Relaxed surfaces of MgNb3O6 (P6322)

Miller indices refer to the conventional cell with roughly a = 5.0 Å, c = 10.2 Å. A slab's termination, or an adsorbate's site, needn't be the most stable one. Unless it was free, the lattice is the bulk crystal's, which may come from another functional.

A (10-12) slab (8 Mg, 24 Nb and 48 O atoms), relaxed in r2SCAN:
80
Lattice="5.0747 0 0 0 13.7449 0 0 0 28.8803" pbc="T T F"
O 1.665 0.936 7.504
O 1.157 8.256 7.476
O 4.446 10.582 7.854
Nb 4.525 8.764 8.04
Nb 3.024 1.956 8.193
O 3.522 7.099 8.387
O 4.199 0.223 8.527
Mg 4.931 12.061 8.891
O 1.674 3.041 9.012
Nb 1.835 7.86 9.325
Nb 0.784 1.163 9.385
O 0.96 6.025 9.695
O 1.523 12.992 9.673
O 4.274 2.371 9.774
O 3.359 8.959 9.991
Mg 0.254 4.103 10.091
Nb 3.295 0.258 10.51
Nb 4.368 7.102 10.454
O 4.164 12.153 10.745
O 3.625 5.205 10.774
O 1.06 8.082 11.204
O 1.643 1.222 11.289
Nb 1.853 6.163 11.628
Nb 0.772 13.08 11.644
O 0.963 4.3 11.925
O 1.666 11.145 11.969
Mg 2.538 9.164 12.226
O 3.498 7.241 12.321
O 4.081 0.352 12.392
Nb 4.352 5.273 12.742
Nb 3.324 12.159 12.757
O 3.482 3.335 13.115
O 4.094 10.252 13.067
Mg 2.588 1.374 13.407
O 1.672 13.199 13.506
O 0.942 6.242 13.57
Nb 1.844 4.382 13.874
Nb 0.768 11.246 13.862
O 1.045 2.466 14.208
O 1.658 9.368 14.152
O 3.582 5.351 14.672
O 4.196 12.193 14.728
Nb 4.382 3.435 15.007
Nb 3.306 10.315 15.019
O 3.479 1.575 15.31
O 4.21 8.363 15.374
Mg 0.051 6.442 15.473
O 0.944 4.481 15.765
O 1.556 11.31 15.813
Nb 1.814 2.543 16.138
Nb 0.786 9.403 16.123
O 1.544 7.464 16.488
O 0.961 0.576 16.559
Mg 0 12.397 16.655
O 4.203 10.416 16.912
O 3.501 3.517 16.956
Nb 3.309 8.482 17.236
Nb 4.39 1.653 17.253
O 4.18 6.595 17.591
O 3.597 13.48 17.676
O 1.088 2.611 18.106
O 1.627 9.408 18.136
Nb 1.831 0.714 18.426
Nb 0.757 7.558 18.37
Mg 2.791 3.714 18.789
O 0.821 12.603 18.889
O 1.736 5.446 19.106
O 3.497 1.792 19.185
O 4.06 8.57 19.208
Nb 3.321 6.653 19.495
Nb 4.373 13.702 19.555
O 4.212 4.776 19.868
Mg 2.394 9.501 19.989
O 1.662 7.593 20.353
O 0.984 0.718 20.493
Nb 0.487 5.86 20.687
Nb 1.988 12.797 20.84
O 1.909 10.98 21.026
O 4.202 6.88 21.376
O 3.694 13.306 21.405

A (0001) slab (4 Mg, 12 Nb and 24 O atoms), relaxed in r2SCAN:
40
Lattice="5.0747 0 0 0 8.7897 0 0 0 25.3471" pbc="T T F"
Mg 2.572 7.333 7.721
O 1.715 5.927 8.714
O 4.206 7.307 8.744
O 1.749 8.755 8.728
O 4.165 1.414 8.839
O 1.713 2.879 8.805
O 4.236 4.433 8.818
Nb 0.769 1.484 9.975
Nb 3.414 3.005 9.998
Nb 0.877 4.36 9.984
Nb 3.363 5.833 10.074
Nb 0.857 7.361 10.051
Nb 3.433 8.745 10.091
O 1.718 0.105 11.269
O 4.13 1.479 11.288
O 1.733 2.843 11.256
O 4.302 4.45 11.297
O 1.615 5.852 11.282
O 4.273 7.26 11.313
Mg 2.49 1.469 12.665
Mg 0.047 5.864 12.682
O 3.34 2.865 14.034
O 3.31 0.055 14.05
O 0.922 1.458 14.065
O 0.819 4.5 14.078
O 3.483 5.874 14.059
O 0.804 7.238 14.091
Nb 4.249 1.438 15.273
Nb 1.68 2.966 15.296
Nb 4.179 4.351 15.256
Nb 4.198 7.399 15.35
Nb 1.768 5.879 15.372
Nb 1.66 8.755 15.363
O 3.376 0.038 16.529
O 3.447 5.809 16.508
O 0.824 7.274 16.543
O 0.823 1.532 16.633
O 3.406 2.912 16.603
O 0.788 4.36 16.619
Mg 5.04 2.938 17.626

A (11-21) slab (10 Mg, 30 Nb and 60 O atoms), relaxed in r2SCAN with the first 36 atoms held:
100
Lattice="8.7897 0 0 4.3949 10.8675 0 0 0 27.0915" pbc="T T F"
Nb 8.79 4.339 11.443
Nb 2.962 4.352 11.388
Nb 5.827 4.352 11.388
O 7.31 2.948 11.866
O 1.535 2.925 11.959
O 4.34 2.919 11.984
O 8.845 8.277 12.3
O 11.65 8.271 12.324
Mg 2.93 1.384 12.434
O 5.874 8.249 12.417
O 7.255 5.364 12.544
O 10.269 5.386 12.451
O 4.45 5.358 12.569
O 5.93 10.71 12.91
O 8.735 10.716 12.885
O 11.705 10.688 13.003
Nb 4.395 9.296 13.426
Nb 7.357 9.283 13.481
Nb 10.222 9.283 13.481
Mg 5.86 6.521 13.668
Nb 4.395 3.746 13.91
Nb 7.357 3.76 13.856
Nb 10.222 3.76 13.856
O 2.915 2.355 14.333
O 5.93 2.333 14.426
O 8.735 2.327 14.451
O 4.45 7.685 14.767
O 7.255 7.679 14.792
Mg 7.325 0.791 14.902
O 5.874 4.794 14.919
O 10.269 7.656 14.885
O 2.86 4.772 15.012
O 8.845 4.766 15.036
O 4.34 10.124 15.353
O 10.325 10.118 15.377
O 7.31 10.095 15.47
O 5.585 8.967 7.436
O 5.88 5.031 7.588
O 11.619 9.308 7.612
O 8.814 5.414 7.69
O 2.968 5.85 7.831
O 1.641 0.639 8.028
O 4.219 0.172 8.07
O 7.39 1.006 8.181
Nb 6.996 9.771 8.257
Nb 4.416 10.338 8.52
Nb 10.475 10.569 8.488
Mg 11.775 7.674 8.806
Nb 4.478 4.995 8.882
Nb 7.333 4.993 8.942
Nb 10.226 4.998 8.925
Mg 3.011 1.637 9.036
O 2.973 3.572 9.293
O 5.956 3.462 9.501
O 8.722 3.523 9.465
O 7.437 8.801 9.834
O 10.256 8.83 9.845
O 4.299 8.787 9.891
O 5.842 5.949 9.986
Mg 7.403 1.988 10.052
O 8.882 5.991 10.129
O 2.815 6.071 10.178
O 8.818 0.383 10.395
O 5.881 0.465 10.358
O 2.953 0.456 10.598
Nb 5.86 9.793 11.022
Nb 8.788 9.883 11.036
Nb 11.72 9.898 11.036
Mg 10.223 7.071 11.428
Nb 5.84 8.699 15.899
Nb 8.782 8.701 15.908
Nb 11.75 8.693 15.908
Mg 10.269 5.938 16.058
Nb 2.945 3.175 16.295
Nb 5.834 3.179 16.286
Nb 8.791 3.166 16.355
O 4.337 1.736 16.902
O 7.303 1.736 16.883
O 1.515 1.732 16.954
O 5.846 7.001 17.135
Mg 2.933 0.199 17.341
O 8.866 7.047 17.269
O 2.874 7.051 17.307
O 4.427 4.219 17.463
O 7.284 4.206 17.514
O 10.272 4.222 17.478
O 5.94 9.49 17.91
O 8.697 9.542 17.894
O 11.771 9.479 17.94
Nb 7.33 8 18.316
Nb 4.417 8.07 18.3
Nb 10.246 8.19 18.29
Mg 5.825 5.368 18.405
Nb 1.507 2.63 18.745
Nb 4.389 2.614 18.739
Nb 7.285 2.599 18.714
O 2.923 1.297 19.17
O 5.867 7.174 19.502
O 5.864 3.669 19.652
O 8.778 2.366 19.952

A (11-22) slab (10 Mg, 30 Nb and 60 O atoms), relaxed in r2SCAN with the first 37 atoms held:
100
Lattice="8.7897 0 0 0 11.7225 0 0 0 26.2393" pbc="T T F"
Mg 5.86 4.947 11.019
Mg 7.325 10.809 11.019
O 8.735 9.213 11.137
O 2.915 9.16 11.246
O 5.93 9.202 11.16
Nb 1.433 7.687 11.417
Nb 4.395 7.711 11.367
Nb 7.357 7.687 11.417
O 5.874 2.995 11.878
O 0.055 2.943 11.987
O 2.86 2.954 11.965
O 4.45 5.853 12.338
O 1.48 5.801 12.448
O 7.255 5.842 12.361
Nb 2.962 1.109 12.909
Nb 5.827 1.109 12.909
Nb 0 1.085 12.959
O 7.31 11.358 13.08
O 1.535 11.317 13.166
O 4.34 11.306 13.189
Mg 1.465 3.849 13.307
Mg 2.93 9.71 13.307
O 1.535 8.103 13.447
O 4.34 8.114 13.424
O 7.31 8.062 13.533
Nb 0 6.613 13.654
Nb 2.962 6.588 13.705
Nb 5.827 6.588 13.705
O 1.48 1.897 14.166
O 4.45 1.845 14.275
O 7.255 1.856 14.252
O 2.86 4.744 14.649
O 0.055 4.755 14.626
O 5.874 4.702 14.735
Nb 1.433 0.011 15.196
Nb 7.357 0.011 15.196
Nb 4.395 11.709 15.246
O 1.462 4.344 7.439
O 4.43 7.995 7.888
O 1.455 7.779 8.037
O 7.36 8.079 7.962
O 7.384 1.903 8.37
Nb 5.775 3.107 8.427
Nb 2.937 3.337 8.433
Nb 0.065 3.249 8.458
O 4.272 1.725 8.562
O 1.531 1.803 8.552
O 1.595 10.149 8.788
Mg 1.412 5.989 8.907
Nb 3.03 8.678 8.942
O 4.318 10.225 8.934
Nb 8.752 8.858 8.963
Mg 2.924 11.626 9.009
Nb 5.837 8.826 9.053
O 7.328 10.244 9.105
O 7.251 4.068 9.539
O 4.455 4.06 9.654
O 1.44 4.091 9.796
O 2.841 6.923 10.084
O 5.89 6.896 10.146
O 0.044 6.991 10.056
Nb 1.443 2.175 10.668
Nb 4.379 2.173 10.668
Nb 7.35 2.179 10.671
O 2.923 0.709 10.82
O 5.927 0.691 10.868
O 8.72 0.669 10.897
Mg 7.234 8.619 15.431
O 2.928 10.262 15.396
Mg 5.847 2.776 15.518
O 8.668 10.122 15.611
O 5.912 7.035 15.745
O 8.716 7.077 15.721
O 6 10.22 15.652
O 2.942 7.013 15.8
Nb 4.392 5.52 15.94
Nb 7.356 5.527 15.949
Nb 1.439 5.57 15.948
O 2.827 0.829 16.534
O 5.927 0.812 16.546
O 8.748 0.629 16.676
O 4.48 3.632 16.969
O 7.284 3.634 16.994
Nb 2.968 10.698 17.481
Mg 3.158 7.694 17.634
Nb 0.276 10.359 17.576
O 1.666 9.068 17.737
Nb 5.643 10.821 17.673
Mg 1.388 1.499 17.798
O 4.387 9.27 17.752
O 7.349 5.947 18.032
O 4.312 6.01 18.033
Nb 2.966 4.373 18.113
O 1.563 5.855 18.101
Nb 8.754 4.46 18.151
Nb 5.879 4.581 18.21
O 7.311 9.898 18.207
O 1.41 11.474 18.678
O 4.353 11.649 18.695
O 1.455 3.178 18.778

A (10-14) slab (10 Mg, 30 Nb and 60 O atoms), relaxed in r2SCAN with the first 37 atoms held:
100
Lattice="5.0747 0 0 0 20.511 0 0 0 26.015" pbc="T T F"
O 4.278 20.16 11.013
O 3.334 4.845 11.128
O 0.797 9.81 11.07
O 1.74 15.006 11.185
Mg 0 1.572 11.476
Nb 4.248 6.672 11.493
Nb 0.827 16.927 11.493
O 3.455 8.589 11.804
O 1.715 18.797 11.832
O 0.822 3.483 11.947
O 4.157 13.785 11.918
Nb 1.654 5.444 12.231
Nb 3.421 15.7 12.231
O 0.822 7.406 12.515
O 4.157 17.614 12.544
O 1.715 12.602 12.63
O 3.455 2.299 12.658
Nb 4.248 4.216 12.969
Mg 0 9.316 12.986
Nb 0.827 14.472 12.969
O 3.334 6.043 13.334
O 1.74 16.393 13.277
O 0.797 1.079 13.392
O 4.278 11.239 13.449
Mg 2.537 18.316 13.74
Nb 1.71 2.905 13.757
Nb 3.364 13.161 13.757
O 0.918 4.822 14.068
O 4.252 15.03 14.097
O 1.619 10.019 14.183
O 3.36 20.227 14.211
Nb 4.192 1.677 14.495
Nb 0.883 11.933 14.495
O 3.36 3.639 14.779
O 1.619 13.847 14.808
O 4.252 8.836 14.894
O 0.918 19.044 14.922
O 4.672 1.82 7.044
O 0.257 12.301 7.069
O 0.886 15.169 7.742
O 3.804 4.737 8.015
O 3.268 9.865 8.125
Nb 1.446 13.471 8.141
O 1.756 19.999 8.108
Nb 3.557 2.964 8.173
Nb 0.989 1.303 8.355
Nb 4.067 11.675 8.382
O 1.712 3.242 8.573
Mg 0.128 16.713 8.626
O 0.825 8.569 8.917
O 3.207 13.512 8.887
O 4.31 18.652 8.854
Nb 3.409 0.056 9.17
Nb 1.629 10.383 9.22
Mg 2.453 5.435 9.259
O 4.403 2.042 9.618
O 0.757 12.486 9.589
O 1.658 17.512 9.636
O 3.336 7.245 9.66
Nb 4.187 9.199 9.916
Nb 0.88 19.421 9.963
O 1.685 0.842 10.225
O 3.267 11.164 10.247
O 0.903 6.055 10.373
O 4.253 16.315 10.354
Nb 1.705 7.981 10.723
Nb 3.384 18.202 10.71
Mg 2.616 12.995 10.855
Mg 2.467 5.61 15.107
Nb 1.685 0.458 15.248
Nb 3.399 10.701 15.235
O 0.796 2.328 15.614
O 4.261 12.617 15.577
O 1.791 7.471 15.721
O 3.323 17.859 15.677
Nb 0.864 9.414 16.023
Mg 4.903 14.495 16.001
Nb 4.247 19.72 16.006
O 3.421 1.106 16.355
O 4.298 6.171 16.377
O 1.725 11.304 16.393
O 0.782 16.445 16.358
Nb 3.458 8.199 16.733
Nb 1.709 18.545 16.8
O 1.857 5.133 17.077
O 0.803 20.489 17.118
O 4.209 10.103 17.178
Mg 4.943 1.939 17.345
O 3.541 15.399 17.295
Nb 4.21 17.352 17.524
Nb 1.042 6.953 17.574
O 0.925 14.071 17.791
Nb 1.719 15.683 17.811
Nb 3.619 5.19 17.86
O 1.842 8.888 17.914
O 3.404 19.117 17.858
Mg 2.565 10.753 18.023
O 4.185 3.49 18.258
O 0.665 17.048 18.797
O 4.79 6.426 18.884

A (11-23) slab (10 Mg, 30 Nb and 60 O atoms), relaxed in r2SCAN with the first 40 atoms held:
100
Lattice="8.7897 0 0 4.3949 13.0234 0 0 0 25.0535" pbc="T T F"
Mg 5.86 3.464 10.907
O 5.874 1.392 11.409
O 2.86 1.336 11.487
O 8.845 1.321 11.508
Nb 4.395 6.124 11.734
Nb 7.357 6.091 11.78
Nb 10.222 6.091 11.78
O 5.93 7.628 11.792
O 8.735 7.643 11.772
O 2.915 7.572 11.87
Mg 7.325 9.235 11.936
O 11.705 10.897 12.002
O 5.93 10.841 12.08
O 8.735 10.826 12.1
Nb 4.395 12.345 12.138
Nb 7.357 12.378 12.092
Nb 10.222 12.378 12.092
O 4.45 4.125 12.364
O 7.255 4.11 12.385
O 1.48 4.054 12.463
Mg 1.465 1.981 12.965
O 5.874 12.932 13.468
O 11.65 12.876 13.546
O 8.845 12.862 13.566
Nb 2.962 4.608 13.838
Nb 5.827 4.608 13.838
Nb 8.79 4.641 13.793
O 4.34 6.16 13.83
O 7.31 6.089 13.929
O 10.325 6.145 13.851
Mg 2.93 7.751 13.995
O 7.31 9.414 14.061
O 10.325 9.358 14.139
O 4.34 9.343 14.159
Nb 5.827 10.895 14.151
Nb 8.79 10.862 14.197
Nb 11.752 10.895 14.151
O 2.86 2.627 14.444
O 8.845 2.641 14.423
O 5.874 2.571 14.521
O 11.737 9.109 6.434
O 1.477 3.555 7.3
O 8.736 10.45 7.497
O 5.98 10.482 7.489
Nb 7.336 8.937 7.743
Nb 10.269 9.133 7.719
Nb 4.403 9.195 7.737
O 4.279 0.713 7.899
O 1.538 0.811 7.901
O 7.385 0.845 7.869
Nb 5.827 2.121 8.028
Mg 7.378 11.943 7.962
Nb 2.932 2.326 8.077
Nb 8.827 2.272 8.083
O 7.333 7.066 8.229
O 4.362 7.265 8.23
O 10.294 7.111 8.28
Mg 10.262 4.854 9.014
O 7.257 2.849 9.342
O 4.464 2.824 9.391
O 1.455 2.824 9.549
Nb 5.844 7.539 9.695
Nb 2.943 7.622 9.743
Nb 8.803 7.591 9.695
O 10.287 9.186 9.737
O 7.311 9.055 9.79
O 4.363 9.207 9.751
O 7.324 12.337 9.934
O 4.322 12.279 10.019
O 10.328 12.299 9.997
Nb 1.442 0.789 10.065
Nb 4.388 0.791 10.063
Nb 7.353 0.808 10.063
Mg 11.707 10.664 10.063
O 2.868 5.597 10.28
O 8.853 5.574 10.281
O 5.868 5.509 10.381
Mg 5.817 0.461 15.213
O 4.401 11.407 15.595
O 10.263 11.405 15.576
O 7.261 11.496 15.562
Nb 7.388 2.995 15.806
Nb 4.383 3.115 15.842
Nb 1.419 3.029 15.897
Mg 7.467 6.623 15.882
O 2.933 8.003 15.93
O 8.731 4.601 16.013
O 2.886 4.398 16.132
O 5.93 4.443 16.102
O 5.993 8.004 16.243
Nb 10.321 9.337 16.225
Nb 4.423 9.395 16.287
Nb 7.21 9.571 16.25
O 4.444 1.4 16.416
O 7.203 1.338 16.486
O 8.689 8.172 16.6
Mg 5.777 12.422 16.685
O 1.413 1.402 16.764
O 11.661 9.923 17.451
O 5.916 10.369 17.47

A (11-21) slab (10 Mg, 30 Nb and 60 O atoms), relaxed in r2SCAN with the first 33 atoms held:
100
Lattice="8.7897 0 0 4.3949 10.8675 0 0 0 26.9288" pbc="T T F"
O 4.34 10.124 11.542
O 10.325 10.118 11.567
O 7.31 10.095 11.66
Nb 5.827 8.691 12.137
Nb 8.79 8.704 12.083
Nb 11.752 8.691 12.137
Mg 10.255 5.929 12.324
Nb 2.962 3.167 12.512
Nb 5.827 3.167 12.512
Nb 8.79 3.154 12.566
O 7.31 1.763 12.989
O 1.535 1.74 13.082
O 4.34 1.734 13.107
O 8.845 7.092 13.423
O 11.65 7.086 13.448
O 5.874 7.064 13.541
Mg 2.93 0.199 13.558
O 10.269 4.202 13.575
O 4.45 4.173 13.693
O 7.255 4.179 13.668
O 5.93 9.525 14.034
O 8.735 9.531 14.009
O 11.705 9.503 14.127
Nb 4.395 8.112 14.55
Nb 7.357 8.098 14.604
Nb 10.222 8.098 14.604
Mg 5.86 5.337 14.792
Nb 1.433 2.575 14.979
Nb 4.395 2.562 15.034
Nb 7.357 2.575 14.979
O 5.93 1.148 15.55
O 2.915 1.17 15.457
O 8.735 1.142 15.574
Nb 5.864 4.104 7.646
Nb 8.71 4.104 7.659
Nb 2.997 4.185 7.655
O 4.307 2.735 8.12
O 1.563 2.765 8.06
O 7.33 2.781 8.124
O 10.242 5.261 8.492
O 4.45 5.289 8.623
O 7.264 5.273 8.585
O 5.842 8.163 8.735
O 8.922 8.302 8.742
Mg 2.826 1.27 8.846
O 11.595 8.455 8.821
O 5.94 10.649 9.09
O 8.634 10.788 9.055
Mg 10.331 7.011 9.191
O 11.768 10.816 9.422
Nb 4.482 9.402 9.559
Nb 10.123 9.705 9.559
Nb 7.32 9.25 9.656
Mg 5.821 6.522 9.89
Nb 4.396 3.689 10.071
Nb 7.342 3.711 10.07
Nb 10.22 3.665 10.072
O 2.917 2.303 10.562
O 5.912 2.309 10.628
O 8.747 2.29 10.666
O 4.392 7.737 10.929
O 5.85 4.794 11.05
O 7.268 7.666 10.986
O 2.848 4.769 11.129
O 10.299 7.592 11.077
Mg 7.392 0.802 11.216
O 8.865 4.77 11.177
O 4.453 6.483 15.894
O 7.265 6.501 15.932
O 10.24 6.441 16.027
Mg 11.707 10.491 15.961
O 5.895 3.581 16.073
O 8.845 3.494 16.21
O 2.817 3.564 16.155
O 4.312 8.949 16.482
O 10.327 8.942 16.503
O 7.32 8.937 16.563
Nb 8.8 7.548 17.029
Nb 11.73 7.511 17.01
Nb 5.819 7.55 17.026
Mg 10.179 4.752 17.236
Nb 5.824 1.924 17.54
Nb 8.76 1.903 17.636
Nb 3.031 2.093 17.617
O 7.318 0.521 17.75
O 4.315 0.572 17.923
O 1.585 0.672 18.048
Mg 7.302 10.066 18.178
O 1.454 3.107 18.357
O 8.872 5.939 18.428
O 5.845 5.954 18.411
O 7.363 2.854 18.466
O 4.429 2.951 18.539
O 2.832 5.993 18.492
O 5.913 8.398 19.037
O 8.695 8.412 19.042
Nb 7.288 6.886 19.373
Nb 4.413 7.046 19.45
Nb 10.266 7.171 19.464
O 11.745 7.436 20.691

A (10-13) slab (8 Mg, 24 Nb and 48 O atoms), relaxed in r2SCAN with the first 32 atoms held:
80
Lattice="5.0747 0 0 2.5374 16.8967 0 0 0 25.4662" pbc="T T F"
Nb 3.364 12.224 10.673
O 4.278 14.17 10.721
Mg 5.075 16.138 10.923
O 3.36 1.197 11.133
Nb 4.192 3.179 11.152
O 3.36 5.161 11.17
Mg 2.537 7.118 11.381
O 1.74 9.086 11.582
Nb 5.902 11.031 11.63
O 6.79 12.929 11.716
O 0.918 0.12 11.996
Nb 1.71 2.061 12.048
O 0.797 3.921 12.165
O 4.157 7.974 12.473
Nb 3.421 9.913 12.526
O 4.157 11.852 12.579
O 5.872 15.905 12.887
Nb 4.248 0.868 13.004
O 3.455 2.809 13.056
O 1.715 6.897 13.336
Nb 5.902 8.795 13.422
O 1.74 10.74 13.47
Mg 2.537 12.708 13.671
O 0.822 1.732 13.919
O 3.36 14.665 13.881
Nb 4.192 16.647 13.9
Mg 5.075 3.688 14.129
O 4.278 5.656 14.33
Nb 3.364 7.601 14.379
O 4.252 9.5 14.464
O 5.993 13.588 14.745
Nb 6.785 15.529 14.796
O 2.935 6.803 6.935
O 3.964 0.538 7.477
O 3.844 9.812 7.497
O 6.91 14.112 7.725
Nb 4.067 8.074 7.906
Nb 5.899 15.764 8.065
O 0.777 4.601 8.292
Nb 1.563 6.451 8.315
O 5.909 8.405 8.302
Mg 4.603 1.895 8.633
Mg 5.184 10.602 8.702
O 4.327 12.526 8.79
Nb 3.473 14.428 8.862
O 4.269 16.291 9.031
O 3.422 3.433 9.194
Nb 4.234 5.356 9.308
O 3.223 7.365 9.466
O 6.719 11.41 9.671
Nb 5.958 13.346 9.8
O 6.68 15.408 9.821
O 0.773 2.359 10.107
Nb 1.674 4.264 10.196
O 5.961 6.227 10.237
O 4.26 10.309 10.557
O 3.329 0.509 14.942
O 1.694 4.541 15.259
Nb 5.956 6.49 15.267
O 1.647 8.435 15.357
O 3.238 12.413 15.563
Nb 4.241 14.405 15.702
O 3.428 16.299 15.855
O 4.414 3.431 16.053
Nb 3.411 5.461 16.206
O 4.305 7.345 16.261
Mg 5.197 9.219 16.355
O 5.92 11.398 16.693
Nb 6.646 13.346 16.691
O 5.832 15.225 16.719
Mg 2.391 0.337 16.776
Nb 4.087 11.739 17.14
O 1.745 2.367 17.181
Nb 1.013 4.327 17.189
O 1.763 6.164 17.178
Nb 3.587 2.749 17.628
O 3.883 10.013 17.593
O 3.791 0.995 17.998
O 2.939 13.039 18.072
O 4.753 3.979 18.599

A (0001) slab (2 Mg, 6 Nb and 12 O atoms), relaxed in r2SCAN with the first 10 atoms held:
20
Lattice="5.0747 0 0 -2.5374 4.3949 0 0 0 23.9595" pbc="T T F"
O 0.822 1.535 9.898
O -1.619 2.915 9.898
O 0.797 4.34 9.898
Mg 0 2.93 11.286
O -0.822 1.535 12.674
O 1.619 2.915 12.674
O -0.797 4.34 12.674
Nb 3.421 0 13.928
Nb 0.827 1.433 13.928
Nb -1.71 2.962 13.928
O 0.802 1.539 7.478
O -1.606 2.93 7.478
O 0.803 4.32 7.478
Nb 1.638 0.093 8.623
Nb 4.175 1.372 8.623
Nb 1.799 2.93 8.623
O 1.728 0.039 15.247
O 4.176 1.477 15.247
O 1.707 2.878 15.247
Mg 2.537 1.465 16.33

A (10-10) slab (6 Mg, 18 Nb and 36 O atoms), relaxed in r2SCAN:
60
Lattice="5.0747 0 0 0 10.5671 0 0 0 28.075" pbc="T T F"
Nb 3.071 5.377 7.65
O 1.603 6.474 7.569
O 1.789 3.924 7.715
O 0.982 1.227 8.907
O 4.084 4.031 8.912
Nb 4.588 0.008 8.958
Nb 0.73 5.239 9.004
O 4.166 6.536 8.958
O 0.786 9.182 9.079
Mg 2.371 2.69 9.193
O 3.414 1.221 10.093
O 3.522 9.337 10.246
O 1.621 4.027 10.437
O 1.532 6.541 10.407
Nb 1.786 10.507 10.386
Nb 3.307 5.295 10.493
Mg 5.052 7.896 10.481
Nb 4.289 0.016 11.847
O 0.89 1.263 11.801
O 4.177 6.593 11.831
O 0.879 9.301 11.77
O 4.187 4.029 11.948
Nb 0.772 5.315 11.922
O 3.533 1.302 13.245
Nb 1.771 0.036 13.252
O 3.433 9.323 13.303
Mg 5.074 2.684 13.358
O 1.546 4.04 13.37
Nb 3.297 5.305 13.35
O 1.652 6.594 13.422
Nb 4.315 0.022 14.725
O 0.886 1.311 14.653
Mg 2.539 7.968 14.717
O 0.991 9.324 14.705
O 4.18 4.04 14.772
Nb 0.766 5.319 14.823
O 4.079 6.585 14.83
O 3.425 9.313 16.127
Nb 1.765 0.031 16.153
O 3.435 1.309 16.244
Nb 3.323 5.3 16.228
O 1.658 4.018 16.305
O 1.647 6.546 16.274
Nb 4.305 0.012 17.582
Mg 2.56 2.613 17.594
O 0.916 9.311 17.638
O 1.006 1.258 17.668
Nb 0.751 5.223 17.689
O 4.09 4.054 17.829
O 4.198 6.504 17.982
Mg 0.166 7.973 18.882
O 1.752 3.898 18.996
O 3.446 1.252 19.117
Nb 3.024 5.291 19.117
Nb 1.808 10.522 19.071
O 1.556 6.51 19.168
O 3.528 9.315 19.163
Nb 4.541 0.093 20.425
O 0.749 9.207 20.36
O 0.934 1.19 20.506

A (11-20) slab (10 Mg, 30 Nb and 60 O atoms), relaxed in r2SCAN:
100
Lattice="8.7897 0 0 0 10.5671 0 0 0 28.35" pbc="T T F"
Nb 1.453 5.216 7.647
Nb 4.395 5.284 7.648
Nb 7.336 5.352 7.647
O 5.956 4.002 8.305
O 2.949 4.05 8.277
O 5.841 6.517 8.277
O 2.834 6.566 8.305
O 8.697 3.997 8.352
O 0.093 6.57 8.352
Mg 7.276 2.583 9.491
Mg 1.514 7.984 9.491
O 5.958 1.132 9.913
O 8.679 1.239 9.902
O 0.111 9.329 9.902
O 2.831 9.435 9.913
O 2.95 1.334 10.121
Nb 0 5.284 10.095
Nb 2.954 5.29 10.073
Nb 5.835 5.278 10.073
O 5.839 9.233 10.121
Nb 4.395 0 10.581
Nb 1.413 0.136 10.643
Nb 7.377 10.432 10.643
O 1.526 4.027 10.904
O 4.351 4.022 10.926
O 7.314 4.033 10.854
O 1.475 6.534 10.854
O 4.439 6.545 10.926
O 7.264 6.54 10.904
Mg 2.962 2.643 11.692
Mg 5.828 7.924 11.692
O 4.367 1.211 12.323
O 4.423 9.356 12.323
O 7.29 1.213 12.421
O 1.528 1.268 12.372
O 7.262 9.299 12.372
O 1.5 9.354 12.421
Nb 1.442 5.26 12.588
Nb 4.395 5.284 12.601
Nb 7.347 5.307 12.588
Nb 0 0 13.197
Nb 2.946 0.007 13.279
Nb 5.843 10.56 13.279
O 2.929 4.006 13.361
O 5.931 4.028 13.449
O 2.859 6.539 13.449
O 5.86 6.562 13.361
O 8.722 4.018 13.474
O 0.068 6.549 13.474
Mg 7.335 2.642 14.175
Mg 1.455 7.925 14.175
O 5.931 1.256 14.901
O 8.722 1.266 14.876
O 0.068 9.302 14.876
O 2.859 9.312 14.901
O 2.929 1.278 14.989
O 5.86 9.289 14.989
Nb 2.946 5.276 15.071
Nb 5.843 5.291 15.071
Nb 0 5.284 15.154
Nb 4.395 0 15.75
Nb 1.442 0.023 15.762
Nb 7.347 10.544 15.762
O 7.29 4.07 15.929
O 1.5 6.497 15.929
O 1.528 4.015 15.978
O 4.367 4.072 16.027
O 4.423 6.495 16.027
O 7.262 6.552 15.978
Mg 2.962 2.64 16.658
Mg 5.828 7.927 16.658
O 1.526 1.256 17.446
O 4.351 1.261 17.424
O 4.439 9.306 17.424
O 7.264 9.311 17.446
O 7.314 1.25 17.497
O 1.475 9.317 17.497
Nb 1.413 5.148 17.707
Nb 7.377 5.419 17.707
Nb 4.395 5.284 17.769
O 2.95 3.95 18.229
O 5.839 6.617 18.229
Nb 0 0 18.255
Nb 5.835 0.006 18.277
Nb 2.954 10.561 18.277
O 8.679 4.045 18.448
O 5.958 4.151 18.437
O 2.831 6.416 18.437
O 0.111 6.522 18.448
Mg 7.276 2.701 18.859
Mg 1.514 7.867 18.859
O 5.956 1.282 20.045
O 8.697 1.287 19.998
O 0.093 9.281 19.998
O 2.834 9.285 20.045
O 2.949 1.233 20.073
O 5.841 9.334 20.073
Nb 4.395 0 20.702
Nb 1.453 0.068 20.703
Nb 7.336 10.499 20.703
